Relaxed surfaces of SiTiNi (F-43m)

Miller indices refer to the conventional cell with roughly a = 5.6 Å. A slab's termination, or an adsorbate's site, needn't be the most stable one. Unless it was free, the lattice is the bulk crystal's, which may come from another functional.

A (111) slab (5 Ni, 5 Si and 5 Ti atoms), relaxed in r2SCAN with the first 5 atoms held:
15
Lattice="3.9183 0 0 -1.9591 3.3933 0 0 0 29.0968" pbc="T T F"
Si 0 2.262 12.149
Ti 0 0 13.749
Ni 0 2.262 14.548
Si 1.959 1.131 15.348
Ti 0 2.262 16.948
Ti 0 2.262 7.438
Ni 1.959 1.131 8.144
Si 0 0 8.932
Ti 1.959 1.131 10.551
Ni 0 0 11.349
Ni 1.959 1.131 17.741
Si 0 0 18.537
Ti 1.959 1.131 20.156
Ni 0 0 20.94
Si 0 2.262 21.452

A (100) slab (12 Ni, 12 Si and 12 Ti atoms), relaxed in r2SCAN:
36
Lattice="5.5413 0 0 0 5.5413 0 0 0 31.3239" pbc="T T F"
Ni 1.385 4.156 7.541
Ti 2.876 0.106 8.74
Ti 5.436 2.665 8.74
Si 2.75 2.791 8.733
Si 0.02 5.521 8.733
Ni 1.385 1.385 10.143
Ni 4.156 4.156 10.143
Si 2.773 0.002 11.5
Ti 5.539 0.002 11.513
Ti 2.773 2.769 11.513
Si 5.539 2.769 11.5
Ni 4.156 1.385 12.892
Ni 1.385 4.156 12.886
Si 0 0 14.28
Ti 0.001 2.772 14.273
Si 2.771 2.771 14.28
Ti 2.77 5.54 14.273
Ni 1.385 1.385 15.662
Ni 4.156 4.156 15.662
Si 2.771 0 17.044
Si 0 2.771 17.044
Ti 5.54 0.001 17.051
Ti 2.772 2.77 17.051
Ni 4.156 1.385 18.438
Ni 1.385 4.156 18.432
Ti 0.002 2.773 19.811
Si 2.769 2.773 19.824
Si 0.002 5.539 19.824
Ti 2.769 5.539 19.811
Ni 1.385 1.385 21.181
Ni 4.156 4.156 21.181
Si 2.791 0.02 22.591
Si 5.521 2.75 22.591
Ti 2.665 2.876 22.584
Ti 0.106 5.436 22.584
Ni 4.156 1.385 23.783

A (110) slab (8 Ni, 8 Si and 8 Ti atoms), relaxed in r2SCAN:
24
Lattice="3.9183 0 0 0 5.5413 0 0 0 28.414" pbc="T T F"
Si 0 0.137 7.446
Ni 1.959 1.401 7.449
Ti 0 2.839 7.356
Si 1.959 2.753 9.288
Ni 0 4.11 9.307
Ti 1.959 5.508 9.322
Ni 1.959 1.372 11.269
Ti 0 2.745 11.263
Si 0 5.52 11.278
Si 1.959 2.75 13.228
Ni 0 4.133 13.228
Ti 1.959 5.521 13.229
Ni 1.959 1.362 15.186
Ti 0 2.75 15.185
Si 0 5.521 15.186
Si 1.959 2.75 17.136
Ni 0 4.143 17.145
Ti 1.959 5.516 17.151
Ni 1.959 1.34 19.107
Ti 0 2.737 19.092
Si 0 5.524 19.126
Si 1.959 2.907 20.968
Ni 0 4.172 20.965
Ti 1.959 0.068 21.058

A (331) slab (10 Ni, 10 Si and 10 Ti atoms), relaxed in r2SCAN with the first 12 atoms held:
30
Lattice="3.9183 0 0 1.9591 8.5397 0 0 0 26.777" pbc="T T F"
Ti 3.918 3.596 11.164
Ni 1.959 2.247 11.482
Si 3.918 0.899 11.799
Ti 1.959 6.742 12.435
Ni 3.918 5.394 12.753
Si 1.959 4.045 13.071
Ti 1.959 1.348 13.706
Ni 0 0 14.024
Si 3.918 7.191 14.342
Ti 3.918 4.495 14.978
Ni 1.959 3.146 15.295
Si 3.918 1.798 15.613
Ti 3.918 2.705 7.438
Ni 1.959 1.392 7.784
Si 3.918 0.139 8.062
Ti 1.959 5.885 8.587
Ni 3.918 4.506 8.929
Si 1.959 3.193 9.237
Ti 1.959 0.438 9.927
Ni 1.959 7.608 10.21
Si 3.918 6.275 10.505
Ti 1.959 7.646 16.252
Ni 3.918 6.294 16.551
Si 1.959 4.971 16.879
Ti 1.959 2.241 17.545
Ni 3.918 0.915 17.872
Si 3.918 8.173 18.055
Ti 3.918 5.555 18.744
Ni 1.959 4.106 18.985
Si 3.918 2.958 19.158
